Relaxed structures from a DFT study of an adlayer of CH on Co/Si-terminated CoSi2(110)

They can include metastable forms and reference structures, such as a clean host or a free molecule. Learned potentials proposed many of the starting structures, and made any amorphous part.

A slab (C6Co30H6Si60), relaxed in rev-vdW-DF2 with the first 54 atoms held:
102
Lattice="11.3475 0 0 -3.7825 10.6985 0 0 0 22.5" pbc="T T F"
Co 0 0 6
Si 6.935 0.446 6
Si 9.456 1.337 6
Co 5.043 1.783 6
Si 0.63 2.229 6
Si 3.152 3.12 6
Co -1.261 3.566 6
Si 5.674 4.012 6
Si 8.195 4.904 6
Co 3.783 5.349 6
Si -0.63 5.795 6
Si 1.891 6.687 6
Co -2.522 7.132 6
Si 4.413 7.578 6
Si 6.935 8.47 6
Co 2.522 8.915 6
Si -1.891 9.361 6
Si 0.63 10.253 6
Si 1.261 0.446 7.891
Co 8.195 0.892 7.891
Si 3.783 1.337 7.891
Si 6.304 2.229 7.891
Co 1.891 2.675 7.891
Si 8.826 3.12 7.891
Si 0 4.012 7.891
Co 6.935 4.458 7.891
Si 2.522 4.904 7.891
Si 5.043 5.795 7.891
Co 0.63 6.241 7.891
Si 7.565 6.687 7.891
Si -1.261 7.578 7.891
Co 5.674 8.024 7.891
Si 1.261 8.47 7.891
Si 3.782 9.361 7.891
Co -0.63 9.807 7.891
Si 6.304 10.253 7.891
Co 0 0 9.783
Si 6.935 0.446 9.783
Si 9.456 1.337 9.783
Co 5.043 1.783 9.783
Si 0.63 2.229 9.783
Si 3.152 3.12 9.783
Co -1.261 3.566 9.783
Si 5.674 4.012 9.783
Si 8.195 4.904 9.783
Co 3.783 5.349 9.783
Si -0.63 5.795 9.783
Si 1.891 6.687 9.783
Co -2.522 7.132 9.783
Si 4.413 7.578 9.783
Si 6.935 8.47 9.783
Co 2.522 8.915 9.783
Si -1.891 9.361 9.783
Si 0.63 10.253 9.783
Co 8.193 0.872 11.631
Si 3.745 1.358 11.633
Co 1.873 2.724 11.635
Si -1.272 7.609 11.648
Co 5.704 7.975 11.636
Si 1.22 0.506 11.664
Si 6.284 2.158 11.669
Si 8.857 3.125 11.741
Si -0.054 4.028 11.713
Co 6.963 4.411 11.718
Si 2.583 4.924 11.721
Si 5.055 5.757 11.663
Co 0.627 6.268 11.659
Si 7.623 6.694 11.7
Si 1.294 8.485 11.682
Si 3.779 9.306 11.68
Co -0.644 9.854 11.713
Si 6.297 10.234 11.665
Si 7.016 0.324 13.537
Co 4.939 1.569 13.536
Si 5.574 3.732 13.485
Si -2.108 9.514 13.487
Co 11.226 0.14 13.553
Si 9.125 1.371 13.631
Si 0.811 2.385 13.553
Si 3.178 3.112 13.581
Co 3.934 5.355 13.642
Si -0.492 5.803 13.594
Si 1.809 6.497 13.607
Co -2.392 7.256 13.622
Si 4.679 7.686 13.584
Si 6.968 8.549 13.568
Co 2.613 8.79 13.601
Co -1.241 3.574 13.689
Si 7.594 5.302 13.758
Si 0.383 9.503 13.763
C 9.284 5.32 14.527
C 1.692 10.563 14.532
C 10.68 1.808 14.557
C 3.258 7.08 14.62
C 5.977 5.077 14.674
C -0.994 8.629 14.666
H 9.374 5.352 15.623
H 1.788 10.638 15.623
H -0.619 1.778 15.652
H 3.28 7.074 15.715
H 5.865 5.108 15.765
H -1.052 8.53 15.757

A slab (C9Co30H9Si60), relaxed in rev-vdW-DF2 with the first 54 atoms held:
108
Lattice="11.3475 0 0 -3.7825 10.6985 0 0 0 22.5" pbc="T T F"
Co 0 0 6
Si 6.935 0.446 6
Si 9.456 1.337 6
Co 5.043 1.783 6
Si 0.63 2.229 6
Si 3.152 3.12 6
Co -1.261 3.566 6
Si 5.674 4.012 6
Si 8.195 4.904 6
Co 3.783 5.349 6
Si -0.63 5.795 6
Si 1.891 6.687 6
Co -2.522 7.132 6
Si 4.413 7.578 6
Si 6.935 8.47 6
Co 2.522 8.915 6
Si -1.891 9.361 6
Si 0.63 10.253 6
Si 1.261 0.446 7.891
Co 8.195 0.892 7.891
Si 3.783 1.337 7.891
Si 6.304 2.229 7.891
Co 1.891 2.675 7.891
Si 8.826 3.12 7.891
Si 0 4.012 7.891
Co 6.935 4.458 7.891
Si 2.522 4.904 7.891
Si 5.043 5.795 7.891
Co 0.63 6.241 7.891
Si 7.565 6.687 7.891
Si -1.261 7.578 7.891
Co 5.674 8.024 7.891
Si 1.261 8.47 7.891
Si 3.782 9.361 7.891
Co -0.63 9.807 7.891
Si 6.304 10.253 7.891
Co 0 0 9.783
Si 6.935 0.446 9.783
Si 9.456 1.337 9.783
Co 5.043 1.783 9.783
Si 0.63 2.229 9.783
Si 3.152 3.12 9.783
Co -1.261 3.566 9.783
Si 5.674 4.012 9.783
Si 8.195 4.904 9.783
Co 3.783 5.349 9.783
Si -0.63 5.795 9.783
Si 1.891 6.687 9.783
Co -2.522 7.132 9.783
Si 4.413 7.578 9.783
Si 6.935 8.47 9.783
Co 2.522 8.915 9.783
Si -1.891 9.361 9.783
Si 0.63 10.253 9.783
Si 1.21 0.516 11.638
Si 3.74 1.357 11.602
Si 5.107 5.761 11.6
Si 7.601 6.619 11.643
Si -1.248 7.591 11.584
Si 6.292 10.223 11.629
Co 8.191 0.849 11.712
Si 6.257 2.134 11.704
Co 1.886 2.774 11.708
Si 8.854 3.08 11.735
Co 6.978 4.359 11.666
Si 2.564 4.995 11.668
Co 0.633 6.285 11.725
Co 5.683 7.961 11.716
Si 1.29 8.518 11.652
Si 3.777 9.337 11.67
Co -0.663 9.858 11.677
Si -0.042 4.059 11.759
Si 7.11 8.376 13.442
Si -2.066 9.397 13.407
Si 3.211 3.479 13.522
Si 5.607 3.792 13.452
Si 2.042 6.673 13.493
Co -2.406 7.18 13.527
Co 4.675 1.713 13.6
Co 10.023 3.641 13.631
Co 4.099 5.576 13.598
Co 2.529 8.973 13.559
Co 7.429 10.65 13.579
Si 6.777 0.624 13.688
Si 9.315 1.383 13.666
Si 1.29 1.839 13.724
Si 7.798 5.164 13.671
Si 0.313 9.499 13.694
Si 4.717 8.378 13.81
Si -0.301 6.391 13.871
C -0.404 2.006 14.38
C -1.81 5.386 14.436
C -0.854 8.238 14.544
C 1.457 10.622 14.531
C 3.421 7.327 14.592
C 2.869 2.068 14.674
C 6.221 5.001 14.662
C 6.091 9.284 14.668
C 7.957 1.363 14.824
H -0.535 2.061 15.477
H 9.444 5.342 15.537
H -0.928 8.27 15.641
H 1.54 10.638 15.629
H 3.28 7.291 15.68
H 2.947 2.01 15.768
H 6.141 5.007 15.755
H 6.167 9.393 15.756
H 7.925 1.452 15.914

A slab (C9Co30H9Si60), relaxed in rev-vdW-DF2 with the first 54 atoms held:
108
Lattice="11.3475 0 0 -3.7825 10.6985 0 0 0 22.5" pbc="T T F"
Co 0 0 6
Si 6.935 0.446 6
Si 9.456 1.337 6
Co 5.043 1.783 6
Si 0.63 2.229 6
Si 3.152 3.12 6
Co -1.261 3.566 6
Si 5.674 4.012 6
Si 8.195 4.904 6
Co 3.783 5.349 6
Si -0.63 5.795 6
Si 1.891 6.687 6
Co -2.522 7.132 6
Si 4.413 7.578 6
Si 6.935 8.47 6
Co 2.522 8.915 6
Si -1.891 9.361 6
Si 0.63 10.253 6
Si 1.261 0.446 7.891
Co 8.195 0.892 7.891
Si 3.783 1.337 7.891
Si 6.304 2.229 7.891
Co 1.891 2.675 7.891
Si 8.826 3.12 7.891
Si 0 4.012 7.891
Co 6.935 4.458 7.891
Si 2.522 4.904 7.891
Si 5.043 5.795 7.891
Co 0.63 6.241 7.891
Si 7.565 6.687 7.891
Si -1.261 7.578 7.891
Co 5.674 8.024 7.891
Si 1.261 8.47 7.891
Si 3.782 9.361 7.891
Co -0.63 9.807 7.891
Si 6.304 10.253 7.891
Co 0 0 9.783
Si 6.935 0.446 9.783
Si 9.456 1.337 9.783
Co 5.043 1.783 9.783
Si 0.63 2.229 9.783
Si 3.152 3.12 9.783
Co -1.261 3.566 9.783
Si 5.674 4.012 9.783
Si 8.195 4.904 9.783
Co 3.783 5.349 9.783
Si -0.63 5.795 9.783
Si 1.891 6.687 9.783
Co -2.522 7.132 9.783
Si 4.413 7.578 9.783
Si 6.935 8.47 9.783
Co 2.522 8.915 9.783
Si -1.891 9.361 9.783
Si 0.63 10.253 9.783
Si 1.254 0.47 11.617
Si 3.754 1.331 11.624
Si 8.812 3.119 11.593
Si 5.123 5.808 11.589
Si 3.732 9.346 11.638
Si 6.348 10.368 11.647
Co 8.137 0.863 11.678
Si 6.29 2.207 11.653
Co 1.867 2.661 11.707
Si -0.1 4.019 11.683
Co 6.996 4.46 11.739
Si 2.616 4.905 11.667
Si 7.608 6.788 11.74
Si -1.276 7.572 11.652
Co 5.692 8.082 11.704
Si 1.339 8.391 11.712
Co -0.605 9.824 11.707
Co 0.642 6.176 11.81
Co 0.018 0.407 13.537
Co 4.982 1.571 13.529
Si 9.255 1.57 13.475
Si 3.294 3.178 13.45
Co 9.792 3.788 13.526
Si 4.466 7.568 13.489
Si -1.994 9.589 13.527
Si 5.715 3.676 13.563
Co 4.192 5.36 13.593
Si 0.66 2.812 13.673
Co -2.512 7.436 13.659
Co 2.677 8.811 13.658
Si 6.243 9.165 13.708
Si 0.499 9.501 13.69
Si 7.328 0.179 13.753
Si 7.658 5.411 13.779
Si 1.772 5.681 13.845
Si -0.507 6.485 13.824
C 2.971 6.909 14.483
C 7.834 9.076 14.549
C 1.795 10.585 14.493
C 10.617 2.044 14.613
C 1.884 3.891 14.606
C 9.367 5.525 14.554
C -0.715 8.315 14.581
C 4.548 9.334 14.556
C 6.055 5.09 14.697
H 3.148 6.996 15.567
H 7.948 9.104 15.64
H 1.827 10.62 15.594
H 10.534 2.069 15.705
H 1.924 3.868 15.705
H 9.378 5.519 15.656
H -0.757 8.329 15.682
H 4.546 9.309 15.657
H 5.949 5.173 15.786

A slab (C9Co30H9Si60), relaxed in rev-vdW-DF2 with the first 54 atoms held:
108
Lattice="11.3475 0 0 -3.7825 10.6985 0 0 0 22.5" pbc="T T F"
Co 0 0 6
Si 6.935 0.446 6
Si 9.456 1.337 6
Co 5.043 1.783 6
Si 0.63 2.229 6
Si 3.152 3.12 6
Co -1.261 3.566 6
Si 5.674 4.012 6
Si 8.195 4.904 6
Co 3.783 5.349 6
Si -0.63 5.795 6
Si 1.891 6.687 6
Co -2.522 7.132 6
Si 4.413 7.578 6
Si 6.935 8.47 6
Co 2.522 8.915 6
Si -1.891 9.361 6
Si 0.63 10.253 6
Si 1.261 0.446 7.891
Co 8.195 0.892 7.891
Si 3.783 1.337 7.891
Si 6.304 2.229 7.891
Co 1.891 2.675 7.891
Si 8.826 3.12 7.891
Si 0 4.012 7.891
Co 6.935 4.458 7.891
Si 2.522 4.904 7.891
Si 5.043 5.795 7.891
Co 0.63 6.241 7.891
Si 7.565 6.687 7.891
Si -1.261 7.578 7.891
Co 5.674 8.024 7.891
Si 1.261 8.47 7.891
Si 3.782 9.361 7.891
Co -0.63 9.807 7.891
Si 6.304 10.253 7.891
Co 0 0 9.783
Si 6.935 0.446 9.783
Si 9.456 1.337 9.783
Co 5.043 1.783 9.783
Si 0.63 2.229 9.783
Si 3.152 3.12 9.783
Co -1.261 3.566 9.783
Si 5.674 4.012 9.783
Si 8.195 4.904 9.783
Co 3.783 5.349 9.783
Si -0.63 5.795 9.783
Si 1.891 6.687 9.783
Co -2.522 7.132 9.783
Si 4.413 7.578 9.783
Si 6.935 8.47 9.783
Co 2.522 8.915 9.783
Si -1.891 9.361 9.783
Si 0.63 10.253 9.783
Si 1.21 0.514 11.632
Si 3.734 1.361 11.598
Si 5.098 5.762 11.604
Si 7.626 6.622 11.65
Si -1.252 7.61 11.609
Si 6.28 10.219 11.612
Co 8.184 0.843 11.71
Si 6.258 2.145 11.698
Co 1.869 2.771 11.698
Si 8.851 3.079 11.723
Co 6.983 4.375 11.7
Si 2.563 5.003 11.674
Co 0.623 6.279 11.664
Co 5.7 7.956 11.704
Si 1.279 8.509 11.667
Si 3.766 9.328 11.686
Co -0.663 9.859 11.688
Si -0.055 4.027 11.755
Si 7.144 8.357 13.432
Si -2.093 9.487 13.444
Si 3.193 3.455 13.503
Si 5.588 3.793 13.459
Co 4.672 1.706 13.591
Co 4.049 5.554 13.589
Si 1.922 6.645 13.552
Co -2.291 7.208 13.587
Co 2.505 8.943 13.596
Co 7.369 10.651 13.566
Si 6.786 0.631 13.669
Si 9.303 1.392 13.664
Si 1.264 1.846 13.711
Co 9.973 3.669 13.671
Si 7.677 5.274 13.733
Si -0.338 5.794 13.654
Si 0.292 9.479 13.749
Si 4.713 8.322 13.781
C -0.422 2.018 14.387
C 9.373 5.383 14.52
C 1.472 10.631 14.506
C 6.052 5.111 14.647
C 3.394 7.286 14.56
C -1.025 8.527 14.638
C 2.85 2.046 14.659
C 6.083 9.228 14.653
C 7.941 1.402 14.815
H -0.527 2.045 15.488
H 9.425 5.377 15.62
H 1.574 10.662 15.602
H 5.958 5.129 15.74
H 3.286 7.255 15.652
H -1.066 8.438 15.731
H 6.153 9.34 15.741
H 2.923 1.989 15.753
H 7.899 1.504 15.902

A slab (C12Co30H12Si60), relaxed in rev-vdW-DF2 with the first 54 atoms held:
114
Lattice="11.3475 0 0 -3.7825 10.6985 0 0 0 22.5" pbc="T T F"
Co 0 0 6
Si 6.935 0.446 6
Si 9.456 1.337 6
Co 5.043 1.783 6
Si 0.63 2.229 6
Si 3.152 3.12 6
Co -1.261 3.566 6
Si 5.674 4.012 6
Si 8.195 4.904 6
Co 3.783 5.349 6
Si -0.63 5.795 6
Si 1.891 6.687 6
Co -2.522 7.132 6
Si 4.413 7.578 6
Si 6.935 8.47 6
Co 2.522 8.915 6
Si -1.891 9.361 6
Si 0.63 10.253 6
Si 1.261 0.446 7.891
Co 8.195 0.892 7.891
Si 3.783 1.337 7.891
Si 6.304 2.229 7.891
Co 1.891 2.675 7.891
Si 8.826 3.12 7.891
Si 0 4.012 7.891
Co 6.935 4.458 7.891
Si 2.522 4.904 7.891
Si 5.043 5.795 7.891
Co 0.63 6.241 7.891
Si 7.565 6.687 7.891
Si -1.261 7.578 7.891
Co 5.674 8.024 7.891
Si 1.261 8.47 7.891
Si 3.782 9.361 7.891
Co -0.63 9.807 7.891
Si 6.304 10.253 7.891
Co 0 0 9.783
Si 6.935 0.446 9.783
Si 9.456 1.337 9.783
Co 5.043 1.783 9.783
Si 0.63 2.229 9.783
Si 3.152 3.12 9.783
Co -1.261 3.566 9.783
Si 5.674 4.012 9.783
Si 8.195 4.904 9.783
Co 3.783 5.349 9.783
Si -0.63 5.795 9.783
Si 1.891 6.687 9.783
Co -2.522 7.132 9.783
Si 4.413 7.578 9.783
Si 6.935 8.47 9.783
Co 2.522 8.915 9.783
Si -1.891 9.361 9.783
Si 0.63 10.253 9.783
Si 6.361 2.26 11.507
Si -1.209 7.614 11.548
Si 3.782 1.311 11.607
Si 2.479 4.841 11.574
Si 4.909 5.943 11.635
Si 7.69 6.598 11.646
Si 1.275 8.465 11.565
Si 3.838 9.367 11.562
Si 6.285 10.314 11.62
Si 1.253 0.278 11.682
Co 8.13 0.915 11.735
Si 8.788 3.151 11.653
Si -0.042 3.844 11.72
Co -0.553 9.788 11.749
Co 1.911 2.604 11.79
Co 6.814 4.471 11.797
Co 0.645 6.232 11.793
Co 5.779 8.06 11.848
Co 4.862 2.703 13.075
Co 2.376 9.487 13.287
Co 2.942 5.783 13.583
Co -1.81 7.011 13.587
Co 7.264 10.235 13.647
Si 9.182 0.967 13.72
Co 9.904 3.167 13.682
Si 5.234 4.994 13.711
Si -0.203 5.224 13.671
Si 7.078 7.422 13.734
Si 1.313 1.399 13.754
Si 6.714 1.576 13.823
Si 2.329 3.614 13.827
Si 1.363 7.46 13.772
Si 4.598 8.635 13.756
Si 4.278 0.687 13.933
Si 7.826 4.473 13.894
Si -1.308 9.296 13.919
C -0.41 1.495 14.352
C 9.492 5.093 14.417
C -3.002 8.548 14.443
C 3.987 3.933 14.541
C 3.09 7.838 14.47
C 8.048 2.662 14.632
C 1.336 4.985 14.633
C -0.227 7.912 14.64
C 5.446 10.049 14.639
C 5.877 0.172 14.681
C 2.61 0.345 14.698
C 6.595 5.797 14.669
H 10.807 1.449 15.451
H 9.526 5.119 15.524
H 4.09 3.917 15.636
H 3.011 7.964 15.565
H -2.98 8.515 15.551
H 8.096 2.606 15.733
H 1.375 5.044 15.73
H -0.27 7.741 15.73
H 5.509 10.036 15.739
H 2.224 10.611 15.74
H 2.549 0.426 15.796
H 6.504 5.893 15.764

A slab (C12Co30H12Si60), relaxed in rev-vdW-DF2 with the first 54 atoms held:
114
Lattice="11.3475 0 0 -3.7825 10.6985 0 0 0 22.5" pbc="T T F"
Co 0 0 6
Si 6.935 0.446 6
Si 9.456 1.337 6
Co 5.043 1.783 6
Si 0.63 2.229 6
Si 3.152 3.12 6
Co -1.261 3.566 6
Si 5.674 4.012 6
Si 8.195 4.904 6
Co 3.783 5.349 6
Si -0.63 5.795 6
Si 1.891 6.687 6
Co -2.522 7.132 6
Si 4.413 7.578 6
Si 6.935 8.47 6
Co 2.522 8.915 6
Si -1.891 9.361 6
Si 0.63 10.253 6
Si 1.261 0.446 7.891
Co 8.195 0.892 7.891
Si 3.783 1.337 7.891
Si 6.304 2.229 7.891
Co 1.891 2.675 7.891
Si 8.826 3.12 7.891
Si 0 4.012 7.891
Co 6.935 4.458 7.891
Si 2.522 4.904 7.891
Si 5.043 5.795 7.891
Co 0.63 6.241 7.891
Si 7.565 6.687 7.891
Si -1.261 7.578 7.891
Co 5.674 8.024 7.891
Si 1.261 8.47 7.891
Si 3.782 9.361 7.891
Co -0.63 9.807 7.891
Si 6.304 10.253 7.891
Co 0 0 9.783
Si 6.935 0.446 9.783
Si 9.456 1.337 9.783
Co 5.043 1.783 9.783
Si 0.63 2.229 9.783
Si 3.152 3.12 9.783
Co -1.261 3.566 9.783
Si 5.674 4.012 9.783
Si 8.195 4.904 9.783
Co 3.783 5.349 9.783
Si -0.63 5.795 9.783
Si 1.891 6.687 9.783
Co -2.522 7.132 9.783
Si 4.413 7.578 9.783
Si 6.935 8.47 9.783
Co 2.522 8.915 9.783
Si -1.891 9.361 9.783
Si 0.63 10.253 9.783
Si 0.059 4.078 11.548
Si 5.07 5.845 11.545
Si 3.707 1.264 11.554
Si 2.52 4.862 11.562
Si 7.554 6.708 11.603
Si 1.311 8.492 11.646
Si 3.828 9.373 11.561
Si 6.222 10.285 11.596
Si 1.189 0.233 11.72
Si 6.106 2.357 11.672
Si 8.939 3.099 11.675
Co 0.733 6.254 11.721
Si -1.261 7.394 11.677
Co 8.048 0.921 11.832
Co 1.858 2.617 11.818
Co 7.012 4.461 11.783
Co 5.671 8.042 11.828
Co -0.624 9.705 11.792
Co 2.423 9.835 13.201
Co 3.587 5.865 13.293
Co -0.474 3.308 13.521
Co 4.213 2.157 13.559
Si 5.659 4.894 13.635
Co 8.649 6.627 13.593
Co 7.128 10.074 13.642
Si 0.978 1.467 13.74
Si 9.196 1.658 13.659
Si 3.642 0.011 13.805
Si 6.583 1.425 13.754
Si 2.557 3.781 13.766
Si -0.013 5.693 13.845
Si -1.209 8.517 13.758
Si 8.053 4.275 13.859
Si 6.708 7.702 13.874
Si 4.238 8.598 13.891
Si 1.742 7.812 13.964
C -1.612 4.846 14.329
C -2.933 8.575 14.358
C 4.229 4.182 14.487
C 5.26 0.454 14.573
C 10.707 1.189 14.583
C 2.585 1.327 14.62
C 1.005 4.291 14.603
C 6.953 5.839 14.624
C 7.797 2.516 14.652
C 3.304 7.196 14.691
C 0.073 7.447 14.689
C 5.782 9.051 14.781
H -1.587 4.844 15.441
H -3.025 8.574 15.462
H 4.223 4.298 15.583
H 5.283 0.466 15.673
H 10.654 1.237 15.681
H 2.647 1.389 15.717
H 0.924 4.164 15.695
H 6.891 5.9 15.725
H 7.831 2.507 15.752
H 3.42 6.95 15.755
H -0.007 7.493 15.788
H 5.813 9.226 15.868

A slab (C12Co30H12Si60), relaxed in rev-vdW-DF2 with the first 54 atoms held:
114
Lattice="11.3475 0 0 -3.7825 10.6985 0 0 0 22.5" pbc="T T F"
Co 0 0 6
Si 6.935 0.446 6
Si 9.456 1.337 6
Co 5.043 1.783 6
Si 0.63 2.229 6
Si 3.152 3.12 6
Co -1.261 3.566 6
Si 5.674 4.012 6
Si 8.195 4.904 6
Co 3.783 5.349 6
Si -0.63 5.795 6
Si 1.891 6.687 6
Co -2.522 7.132 6
Si 4.413 7.578 6
Si 6.935 8.47 6
Co 2.522 8.915 6
Si -1.891 9.361 6
Si 0.63 10.253 6
Si 1.261 0.446 7.891
Co 8.195 0.892 7.891
Si 3.783 1.337 7.891
Si 6.304 2.229 7.891
Co 1.891 2.675 7.891
Si 8.826 3.12 7.891
Si 0 4.012 7.891
Co 6.935 4.458 7.891
Si 2.522 4.904 7.891
Si 5.043 5.795 7.891
Co 0.63 6.241 7.891
Si 7.565 6.687 7.891
Si -1.261 7.578 7.891
Co 5.674 8.024 7.891
Si 1.261 8.47 7.891
Si 3.782 9.361 7.891
Co -0.63 9.807 7.891
Si 6.304 10.253 7.891
Co 0 0 9.783
Si 6.935 0.446 9.783
Si 9.456 1.337 9.783
Co 5.043 1.783 9.783
Si 0.63 2.229 9.783
Si 3.152 3.12 9.783
Co -1.261 3.566 9.783
Si 5.674 4.012 9.783
Si 8.195 4.904 9.783
Co 3.783 5.349 9.783
Si -0.63 5.795 9.783
Si 1.891 6.687 9.783
Co -2.522 7.132 9.783
Si 4.413 7.578 9.783
Si 6.935 8.47 9.783
Co 2.522 8.915 9.783
Si -1.891 9.361 9.783
Si 0.63 10.253 9.783
Si 0.063 4.113 11.539
Si 3.813 9.377 11.547
Si 1.249 0.407 11.591
Si 3.717 1.248 11.566
Si 6.205 2.353 11.627
Si 2.504 4.857 11.553
Si 5.09 5.793 11.576
Si 7.543 6.716 11.584
Si 9.023 3 11.676
Si -1.288 7.369 11.699
Si 1.287 8.575 11.674
Si 6.279 10.29 11.665
Co 8.115 0.903 11.789
Co 1.861 2.646 11.791
Co 0.751 6.289 11.758
Co 5.63 8.048 11.808
Co 7.079 4.471 11.856
Co -0.744 9.69 11.869
Co 3.579 5.781 13.284
Co -3.474 9.987 13.303
Co 2.628 9.932 13.36
Co 4.216 2.165 13.55
Co -0.511 3.414 13.509
Co 8.518 6.4 13.575
Si 0.876 1.598 13.725
Si 8.406 3.905 13.737
Si 5.792 4.917 13.713
Si 6.802 7.819 13.745
Si 6.473 1.501 13.767
Si 2.579 3.737 13.784
Si -1.225 8.444 13.818
Si 4.4 8.436 13.821
Si 3.506 0.05 13.865
Si 0.013 5.711 13.925
Si 1.795 7.83 13.921
Si 8.99 0.866 13.972
C 10.783 0.704 14.457
C 4.301 4.159 14.452
C -1.607 4.913 14.491
C -2.903 8.347 14.524
C 5.178 0.389 14.553
C 2.523 1.487 14.593
C 1.033 4.286 14.624
C 3.353 7.148 14.637
C 4.274 10.078 14.617
C 7.887 2.333 14.677
C 6.744 6.195 14.654
C 0.146 7.467 14.711
H 10.9 0.516 15.543
H 4.25 4.279 15.55
H -1.578 4.829 15.594
H 8.347 8.304 15.621
H 5.262 0.441 15.652
H 2.583 1.57 15.691
H 0.961 4.13 15.715
H 6.836 6.175 15.749
H 3.435 6.932 15.713
H 3.973 10.064 15.678
H 7.805 2.433 15.773
H 0.101 7.543 15.811

A slab (C15Co30H15Si60), relaxed in rev-vdW-DF2 with the first 54 atoms held:
120
Lattice="11.3475 0 0 -3.7825 10.6985 0 0 0 22.5" pbc="T T F"
Co 0 0 6
Si 6.935 0.446 6
Si 9.456 1.337 6
Co 5.043 1.783 6
Si 0.63 2.229 6
Si 3.152 3.12 6
Co -1.261 3.566 6
Si 5.674 4.012 6
Si 8.195 4.904 6
Co 3.783 5.349 6
Si -0.63 5.795 6
Si 1.891 6.687 6
Co -2.522 7.132 6
Si 4.413 7.578 6
Si 6.935 8.47 6
Co 2.522 8.915 6
Si -1.891 9.361 6
Si 0.63 10.253 6
Si 1.261 0.446 7.891
Co 8.195 0.892 7.891
Si 3.783 1.337 7.891
Si 6.304 2.229 7.891
Co 1.891 2.675 7.891
Si 8.826 3.12 7.891
Si 0 4.012 7.891
Co 6.935 4.458 7.891
Si 2.522 4.904 7.891
Si 5.043 5.795 7.891
Co 0.63 6.241 7.891
Si 7.565 6.687 7.891
Si -1.261 7.578 7.891
Co 5.674 8.024 7.891
Si 1.261 8.47 7.891
Si 3.782 9.361 7.891
Co -0.63 9.807 7.891
Si 6.304 10.253 7.891
Co 0 0 9.783
Si 6.935 0.446 9.783
Si 9.456 1.337 9.783
Co 5.043 1.783 9.783
Si 0.63 2.229 9.783
Si 3.152 3.12 9.783
Co -1.261 3.566 9.783
Si 5.674 4.012 9.783
Si 8.195 4.904 9.783
Co 3.783 5.349 9.783
Si -0.63 5.795 9.783
Si 1.891 6.687 9.783
Co -2.522 7.132 9.783
Si 4.413 7.578 9.783
Si 6.935 8.47 9.783
Co 2.522 8.915 9.783
Si -1.891 9.361 9.783
Si 0.63 10.253 9.783
Si 1.352 0.448 11.436
Si 8.817 3.026 11.509
Si 7.493 6.635 11.55
Si 3.768 1.409 11.564
Si 6.198 2.241 11.628
Si 0.024 3.993 11.596
Si 5.011 5.795 11.635
Si 3.815 9.304 11.584
Si 6.279 10.182 11.624
Co 1.94 2.704 11.704
Si 2.585 4.963 11.719
Co 0.617 6.181 11.729
Si -1.197 7.631 11.663
Co 5.703 7.982 11.669
Co 8.172 0.827 11.756
Co 6.958 4.369 11.783
Si 1.315 8.488 11.806
Co -0.529 9.899 11.822
C 0.399 2.87 13.086
C -2.576 10.374 13.13
Co 8.335 5.776 13.391
H -1.464 10.38 13.43
Co 9.827 2.416 13.524
C -1.814 7.375 13.457
Si 6.693 1.078 13.577
Co 2.859 9.266 13.626
Co 4.426 1.62 13.661
Si 2.991 3.385 13.713
Si 8.006 3.603 13.725
Si 5.929 4.73 13.74
Si -0.673 5.586 13.701
Co 3.86 5.563 13.699
Si 1.692 6.426 13.684
Si 4.765 7.873 13.677
Co 6.948 9.532 13.788
Si 9.09 0.376 13.869
H 0.631 3.61 13.892
Si 0.503 9.808 13.934
Si 0.955 1.331 14.05
H -0.86 7.378 14.083
C 3.051 7.42 14.293
C 4.764 3.48 14.406
C 9.558 4.302 14.403
Si 7.114 7.214 14.366
C 5.63 0.091 14.629
C 7.991 1.954 14.572
Si -2.19 8.833 14.637
C 4.922 9.463 14.63
C 5.515 6.303 14.734
C 10.715 0.779 14.787
C 2.545 1.943 14.776
C 0.584 5.891 14.938
C -0.592 9.289 15.257
H 3.084 7.475 15.396
H 4.683 3.469 15.509
H 9.698 4.266 15.495
C 7.65 8.48 15.512
H 5.776 0.163 15.716
H 7.979 2.028 15.671
H 4.913 9.417 15.73
H 2.785 1.873 15.844
H 5.327 6.229 15.818
H 10.526 0.78 15.873
H 0.606 5.815 16.026
H -0.309 9.43 16.302
H 7.235 8.818 16.461
